Relaxed structures: P-6m2 LiPd(0001) on I4/mmm Ba2ZrS4(001)

15 cells of LiPd(0001) on 4 of Ba2ZrS4(001), with [5-720] along [010]; the film is strained by +1.6% and −2.2% in the plane and +0.2% along its normal. The learned potential PET-MAD placed the film on the substrate, for up to three pairs of terminations. DFT then relaxed up to 6 Å on each side of the interface, with the rest of the substrate held and the rest of the film rigid, and the same atoms of each slab alone.

The interface (24 Ba, 45 Li, 45 Pd, 48 S and 12 Zr atoms), relaxed in r2SCAN+rVV10:
174
Lattice="9.917 0 0 0 9.917 0 0 0 48" pbc="T T F"
S 4.952 4.953 7.371
S 9.911 4.953 7.371
S 4.952 9.911 7.371
S 9.911 9.911 7.371
Ba 2.486 2.478 7.805
Ba 7.445 2.478 7.805
Ba 2.486 7.436 7.805
Ba 7.445 7.436 7.805
S 0.006 2.477 9.944
S 4.965 2.477 9.944
Zr 0.003 4.956 9.909
S 2.48 4.956 9.944
Zr 4.962 4.956 9.909
S 7.439 4.956 9.944
S 0.006 7.435 9.944
S 4.965 7.435 9.944
Zr 0.003 9.915 9.909
S 2.48 9.915 9.944
Zr 4.962 9.915 9.909
S 7.439 9.915 9.944
Ba 2.479 2.479 12.18
Ba 7.438 2.479 12.18
Ba 2.479 7.438 12.18
Ba 7.438 7.438 12.18
S 0 0 12.523
S 4.958 0 12.523
S 0 4.958 12.523
S 4.958 4.958 12.523
S 2.479 2.479 15.246
S 7.438 2.479 15.246
S 2.479 7.438 15.246
S 7.438 7.438 15.246
Ba 0 0 15.589
Ba 4.958 0 15.589
Ba 0 4.958 15.589
Ba 4.958 4.958 15.589
S 2.479 0 17.826
S 7.438 0 17.826
S 0 2.479 17.826
Zr 2.479 2.479 17.826
S 4.958 2.479 17.826
Zr 7.438 2.479 17.826
S 2.479 4.958 17.826
S 7.438 4.958 17.826
S 0 7.438 17.826
Zr 2.479 7.438 17.826
S 4.958 7.438 17.826
Zr 7.438 7.438 17.826
Ba 0 0 20.062
Ba 4.958 0 20.062
Ba 0 4.958 20.062
Ba 4.958 4.958 20.062
S 2.479 2.479 20.405
S 7.438 2.479 20.405
S 2.479 7.438 20.405
S 7.438 7.438 20.405
S 0 0 23.128
S 4.958 0 23.128
S 0 4.958 23.128
S 4.958 4.958 23.128
Ba 2.479 2.479 23.471
Ba 7.438 2.479 23.471
Ba 2.479 7.438 23.471
Ba 7.438 7.438 23.471
S 2.468 0.012 25.632
S 4.948 2.489 25.628
Zr 0.001 4.959 25.648
Zr 4.944 0.013 25.672
S 7.425 0.004 25.684
Zr 4.962 4.963 25.731
S 7.462 4.961 25.701
S 9.914 7.415 25.699
S 4.954 7.45 25.681
Zr 9.912 9.915 25.736
S 9.912 2.488 25.771
S 2.472 4.964 25.762
Ba 7.356 2.449 27.845
Ba 2.51 7.516 27.841
Ba 7.392 7.478 27.848
Ba 2.513 2.454 27.872
S 4.825 0.127 28.249
S 5.126 4.946 28.24
S 0.005 9.744 28.249
S 0.029 4.955 28.524
Pd 9.458 3.38 30.366
Pd 1.61 5.448 30.372
Pd 8.8 6.108 30.414
Pd 0.247 0.805 30.502
Pd 4.188 4.748 30.513
Pd 5.558 9.355 30.459
Pd 2.901 0.128 30.564
Pd 4.864 2.095 30.575
Pd 6.827 4.116 30.568
Pd 0.878 8.082 30.564
Pd 7.517 1.424 30.704
Pd 6.173 6.731 30.707
Pd 3.57 7.394 30.699
Pd 8.18 8.737 30.697
Pd 2.199 2.794 30.769
Li 0.085 4.905 32.393
Li 8.696 0.307 32.647
Li 5.989 0.941 32.592
Li 3.373 1.618 32.628
Li 0.664 2.27 32.627
Li 7.977 2.977 32.584
Li 5.333 3.596 32.563
Li 2.722 4.327 32.631
Li 7.366 5.588 32.592
Li 2.017 6.931 32.581
Li 9.32 7.543 32.588
Li 4.053 8.921 32.587
Li 1.399 9.576 32.556
Li 4.681 6.216 32.652
Li 6.683 8.23 32.653
Pd 2.874 0.133 34.691
Pd 0.235 0.798 34.707
Pd 7.502 1.46 34.691
Pd 4.859 2.118 34.693
Pd 2.207 2.784 34.692
Pd 9.483 3.454 34.66
Pd 6.836 4.103 34.679
Pd 4.194 4.757 34.709
Pd 1.538 5.427 34.66
Pd 8.83 6.079 34.661
Pd 6.182 6.741 34.711
Pd 3.531 7.407 34.691
Pd 0.889 8.073 34.676
Pd 8.168 8.727 34.711
Pd 5.517 9.391 34.697
Li 8.653 0.306 36.731
Li 6.008 0.967 36.731
Li 3.364 1.628 36.731
Li 0.719 2.289 36.731
Li 7.992 2.95 36.731
Li 5.347 3.611 36.731
Li 2.703 4.272 36.731
Li 0.058 4.934 36.731
Li 7.331 5.595 36.731
Li 4.686 6.256 36.731
Li 2.042 6.917 36.731
Li 9.314 7.578 36.731
Li 6.67 8.239 36.731
Li 4.025 8.9 36.731
Li 1.381 9.562 36.731
Pd 2.877 0.127 38.788
Pd 0.233 0.788 38.788
Pd 7.505 1.449 38.788
Pd 4.861 2.11 38.788
Pd 2.216 2.772 38.788
Pd 9.489 3.433 38.788
Pd 6.844 4.094 38.788
Pd 4.199 4.755 38.788
Pd 1.555 5.416 38.788
Pd 8.827 6.077 38.788
Pd 6.183 6.738 38.788
Pd 3.538 7.399 38.788
Pd 0.894 8.06 38.788
Pd 8.166 8.722 38.788
Pd 5.522 9.383 38.788
Li 8.651 0.298 40.701
Li 6.007 0.959 40.701
Li 3.362 1.621 40.701
Li 0.718 2.282 40.701
Li 7.99 2.943 40.701
Li 5.346 3.604 40.701
Li 2.701 4.265 40.701
Li 0.057 4.926 40.701
Li 7.329 5.587 40.701
Li 4.684 6.249 40.701
Li 2.04 6.91 40.701
Li 9.312 7.571 40.701
Li 6.668 8.232 40.701
Li 4.023 8.893 40.701
Li 1.379 9.554 40.701

The strained slab of P-6m2 LiPd(0001) alone (45 Li and 45 Pd atoms), relaxed in r2SCAN+rVV10:
90
Lattice="9.917 0 0 0 9.917 0 0 0 24" pbc="T T F"
Pd 2.878 0.129 6.93
Pd 0.234 0.79 6.93
Pd 7.506 1.451 6.931
Pd 4.862 2.112 6.93
Pd 2.217 2.774 6.931
Pd 9.49 3.435 6.931
Pd 6.845 4.096 6.93
Pd 4.201 4.757 6.93
Pd 1.556 5.418 6.931
Pd 8.829 6.079 6.931
Pd 6.184 6.74 6.93
Pd 3.54 7.402 6.93
Pd 0.895 8.062 6.93
Pd 8.168 8.724 6.93
Pd 5.523 9.385 6.93
Li 8.65 0.305 8.909
Li 6.005 0.966 8.909
Li 3.36 1.628 8.909
Li 0.715 2.288 8.909
Li 7.988 2.95 8.909
Li 5.344 3.61 8.909
Li 2.7 4.272 8.909
Li 0.056 4.932 8.91
Li 7.328 5.594 8.909
Li 4.684 6.255 8.909
Li 2.039 6.917 8.909
Li 9.311 7.577 8.909
Li 6.667 8.239 8.909
Li 4.022 8.9 8.909
Li 1.378 9.561 8.909
Pd 2.873 0.132 11.031
Pd 0.228 0.792 11.031
Pd 7.5 1.454 11.031
Pd 4.856 2.115 11.031
Pd 2.211 2.776 11.031
Pd 9.484 3.437 11.031
Pd 6.839 4.098 11.031
Pd 4.195 4.759 11.031
Pd 1.55 5.421 11.031
Pd 8.823 6.082 11.031
Pd 6.178 6.743 11.031
Pd 3.534 7.404 11.031
Pd 0.889 8.065 11.031
Pd 8.162 8.726 11.031
Pd 5.517 9.387 11.031
Li 8.647 0.304 13.063
Li 6.003 0.966 13.063
Li 3.358 1.627 13.063
Li 0.714 2.288 13.063
Li 7.986 2.949 13.063
Li 5.341 3.61 13.063
Li 2.697 4.271 13.063
Li 0.052 4.932 13.063
Li 7.325 5.593 13.063
Li 4.68 6.255 13.063
Li 2.036 6.916 13.063
Li 9.308 7.577 13.063
Li 6.664 8.238 13.063
Li 4.019 8.899 13.063
Li 1.375 9.56 13.063
Pd 2.871 0.126 15.121
Pd 0.227 0.787 15.121
Pd 7.499 1.448 15.121
Pd 4.855 2.109 15.121
Pd 2.21 2.77 15.121
Pd 9.483 3.431 15.121
Pd 6.838 4.093 15.121
Pd 4.194 4.754 15.121
Pd 1.549 5.415 15.121
Pd 8.822 6.076 15.121
Pd 6.177 6.737 15.121
Pd 3.533 7.398 15.121
Pd 0.888 8.059 15.121
Pd 8.16 8.72 15.121
Pd 5.516 9.382 15.121
Li 8.646 0.297 17.033
Li 6.001 0.958 17.033
Li 3.356 1.619 17.033
Li 0.712 2.28 17.033
Li 7.984 2.942 17.033
Li 5.34 3.603 17.033
Li 2.695 4.264 17.033
Li 0.051 4.925 17.033
Li 7.323 5.586 17.033
Li 4.679 6.247 17.033
Li 2.034 6.908 17.033
Li 9.307 7.569 17.033
Li 6.662 8.231 17.033
Li 4.018 8.892 17.033
Li 1.373 9.553 17.033

The interface (24 Ba, 45 Li, 45 Pd, 48 S and 12 Zr atoms), relaxed in r2SCAN+rVV10:
174
Lattice="9.917 0 0 0 9.917 0 0 0 48" pbc="T T F"
S 4.952 4.953 7.366
S 9.911 4.953 7.366
S 4.952 9.911 7.366
S 9.911 9.911 7.366
Ba 2.486 2.478 7.801
Ba 7.445 2.478 7.801
Ba 2.486 7.436 7.801
Ba 7.445 7.436 7.801
S 0.006 2.477 9.94
S 4.965 2.477 9.94
Zr 0.003 4.956 9.904
S 2.48 4.956 9.939
Zr 4.962 4.956 9.904
S 7.439 4.956 9.939
S 0.006 7.435 9.94
S 4.965 7.435 9.94
Zr 0.003 9.915 9.904
S 2.48 9.915 9.939
Zr 4.962 9.915 9.904
S 7.439 9.915 9.939
Ba 2.479 2.479 12.176
Ba 7.438 2.479 12.176
Ba 2.479 7.438 12.176
Ba 7.438 7.438 12.176
S 0 0 12.519
S 4.958 0 12.519
S 0 4.958 12.519
S 4.958 4.958 12.519
S 2.479 2.479 15.242
S 7.438 2.479 15.242
S 2.479 7.438 15.242
S 7.438 7.438 15.242
Ba 0 0 15.585
Ba 4.958 0 15.585
Ba 0 4.958 15.585
Ba 4.958 4.958 15.585
S 2.479 0 17.821
S 7.438 0 17.821
S 0 2.479 17.821
Zr 2.479 2.479 17.821
S 4.958 2.479 17.821
Zr 7.438 2.479 17.821
S 2.479 4.958 17.821
S 7.438 4.958 17.821
S 0 7.438 17.821
Zr 2.479 7.438 17.821
S 4.958 7.438 17.821
Zr 7.438 7.438 17.821
Ba 0 0 20.057
Ba 4.958 0 20.057
Ba 0 4.958 20.057
Ba 4.958 4.958 20.057
S 2.479 2.479 20.401
S 7.438 2.479 20.401
S 2.479 7.438 20.401
S 7.438 7.438 20.401
S 0 0 23.124
S 4.958 0 23.124
S 0 4.958 23.124
S 4.958 4.958 23.124
Ba 2.479 2.479 23.467
Ba 7.438 2.479 23.467
Ba 2.479 7.438 23.467
Ba 7.438 7.438 23.467
Zr 4.943 0.016 25.622
Zr 0.015 4.943 25.625
Zr 4.989 4.978 25.579
S 7.459 4.951 25.642
S 0.007 7.417 25.643
Zr 9.896 9.887 25.577
S 2.454 0.006 25.711
S 4.953 2.504 25.705
S 0.001 2.447 25.782
S 2.512 4.96 25.78
S 4.959 7.453 25.766
S 7.423 9.915 25.76
Ba 2.495 2.47 27.61
Ba 7.403 2.527 27.583
Ba 7.5 7.375 27.589
Ba 2.427 7.471 27.584
S 4.783 0.193 28.509
S 9.885 4.992 28.467
S 5.385 5.022 28.615
S 9.833 9.496 28.621
Li 3.095 0.025 30.437
Li 4.94 1.873 30.435
Li 9.574 3.468 30.447
Li 1.492 5.306 30.449
Li 6.743 4.079 30.537
Li 8.927 5.95 30.455
Li 6.083 6.472 30.535
Li 0.881 8.14 30.54
Li 8.404 8.784 30.539
Li 5.632 9.245 30.534
Li 0.39 0.782 30.574
Li 4.177 4.576 30.573
Li 7.665 1.339 30.74
Li 3.606 7.221 30.75
Li 2.27 2.693 30.951
Pd 7.715 7.161 32.335
Pd 6.418 2.519 32.494
Pd 8.359 4.52 32.486
Pd 0.441 6.521 32.487
Pd 2.441 8.464 32.502
Pd 4.427 0.535 32.583
Pd 1.796 1.162 32.638
Pd 9.082 1.904 32.568
Pd 3.802 3.166 32.638
Pd 1.091 3.871 32.612
Pd 5.714 5.168 32.617
Pd 3.058 5.796 32.572
Pd 5.097 7.816 32.551
Pd 9.708 9.166 32.619
Pd 7.061 9.781 32.551
Li 2.942 0.025 34.641
Li 7.577 1.351 34.623
Li 4.938 2.02 34.639
Li 9.538 3.359 34.644
Li 6.897 3.988 34.622
Li 1.603 5.341 34.645
Li 8.883 5.996 34.566
Li 6.267 6.655 34.616
Li 3.61 7.303 34.625
Li 0.973 7.981 34.624
Li 8.222 8.61 34.617
Li 5.57 9.307 34.643
Li 0.284 0.723 34.658
Li 2.273 2.689 34.664
Li 4.239 4.679 34.657
Pd 4.434 0.528 36.675
Pd 1.789 1.189 36.675
Pd 9.062 1.85 36.675
Pd 6.417 2.511 36.675
Pd 3.773 3.172 36.675
Pd 1.128 3.834 36.675
Pd 8.401 4.495 36.675
Pd 5.756 5.156 36.675
Pd 3.111 5.817 36.675
Pd 0.467 6.478 36.675
Pd 7.739 7.139 36.675
Pd 5.095 7.8 36.675
Pd 2.45 8.461 36.675
Pd 9.723 9.123 36.675
Pd 7.078 9.784 36.675
Li 2.928 0.04 38.762
Li 0.283 0.701 38.762
Li 7.556 1.362 38.762
Li 4.911 2.023 38.762
Li 2.267 2.684 38.762
Li 9.539 3.345 38.762
Li 6.895 4.007 38.762
Li 4.25 4.668 38.762
Li 1.606 5.329 38.762
Li 8.878 5.99 38.762
Li 6.234 6.651 38.762
Li 3.589 7.312 38.762
Li 0.945 7.973 38.762
Li 8.217 8.634 38.762
Li 5.572 9.296 38.762
Pd 4.434 0.525 40.742
Pd 1.789 1.186 40.742
Pd 9.062 1.847 40.742
Pd 6.417 2.508 40.742
Pd 3.773 3.169 40.742
Pd 1.128 3.83 40.742
Pd 8.401 4.492 40.742
Pd 5.756 5.153 40.742
Pd 3.112 5.814 40.742
Pd 0.467 6.475 40.742
Pd 7.74 7.136 40.742
Pd 5.095 7.797 40.742
Pd 2.451 8.458 40.742
Pd 9.723 9.12 40.742
Pd 7.078 9.781 40.742

The strained slab of P-6m2 LiPd(0001) alone (45 Li and 45 Pd atoms), relaxed in r2SCAN+rVV10:
90
Lattice="9.917 0 0 0 9.917 0 0 0 24" pbc="T T F"
Li 2.948 0.033 6.916
Li 0.303 0.694 6.915
Li 7.574 1.355 6.916
Li 4.93 2.016 6.918
Li 2.285 2.678 6.913
Li 9.557 3.339 6.914
Li 6.913 3.999 6.916
Li 4.268 4.661 6.914
Li 1.624 5.322 6.915
Li 8.896 5.983 6.916
Li 6.253 6.644 6.914
Li 3.608 7.306 6.914
Li 0.963 7.967 6.915
Li 8.236 8.628 6.915
Li 5.592 9.289 6.915
Pd 4.43 0.533 8.857
Pd 1.786 1.194 8.855
Pd 9.059 1.856 8.855
Pd 6.414 2.517 8.858
Pd 3.769 3.178 8.856
Pd 1.125 3.839 8.855
Pd 8.397 4.5 8.856
Pd 5.753 5.161 8.855
Pd 3.108 5.822 8.855
Pd 0.464 6.484 8.856
Pd 7.736 7.145 8.855
Pd 5.091 7.806 8.855
Pd 2.447 8.467 8.856
Pd 9.72 9.128 8.855
Pd 7.075 9.789 8.856
Li 2.946 0.033 10.933
Li 0.301 0.695 10.932
Li 7.574 1.356 10.933
Li 4.93 2.017 10.933
Li 2.285 2.678 10.932
Li 9.557 3.339 10.932
Li 6.912 4.002 10.933
Li 4.268 4.661 10.932
Li 1.623 5.323 10.932
Li 8.896 5.984 10.933
Li 6.251 6.645 10.932
Li 3.607 7.306 10.932
Li 0.962 7.967 10.933
Li 8.235 8.628 10.932
Li 5.591 9.29 10.933
Pd 4.442 0.521 12.963
Pd 1.798 1.182 12.963
Pd 9.07 1.843 12.963
Pd 6.426 2.504 12.963
Pd 3.781 3.165 12.963
Pd 1.137 3.826 12.963
Pd 8.409 4.487 12.963
Pd 5.765 5.148 12.963
Pd 3.12 5.81 12.963
Pd 0.476 6.471 12.963
Pd 7.748 7.132 12.963
Pd 5.104 7.793 12.963
Pd 2.459 8.454 12.963
Pd 9.732 9.115 12.963
Pd 7.087 9.776 12.963
Li 2.937 0.032 15.051
Li 0.292 0.693 15.051
Li 7.564 1.355 15.051
Li 4.92 2.016 15.051
Li 2.275 2.677 15.051
Li 9.548 3.338 15.051
Li 6.903 3.999 15.051
Li 4.259 4.66 15.051
Li 1.614 5.321 15.051
Li 8.887 5.982 15.051
Li 6.242 6.644 15.051
Li 3.598 7.305 15.051
Li 0.953 7.966 15.051
Li 8.226 8.627 15.051
Li 5.581 9.288 15.051
Pd 4.443 0.517 17.031
Pd 1.798 1.179 17.031
Pd 9.071 1.84 17.031
Pd 6.426 2.501 17.031
Pd 3.781 3.162 17.031
Pd 1.137 3.823 17.031
Pd 8.409 4.484 17.031
Pd 5.765 5.145 17.031
Pd 3.12 5.806 17.031
Pd 0.476 6.468 17.031
Pd 7.748 7.129 17.031
Pd 5.104 7.79 17.031
Pd 2.459 8.451 17.031
Pd 9.732 9.112 17.031
Pd 7.087 9.773 17.031
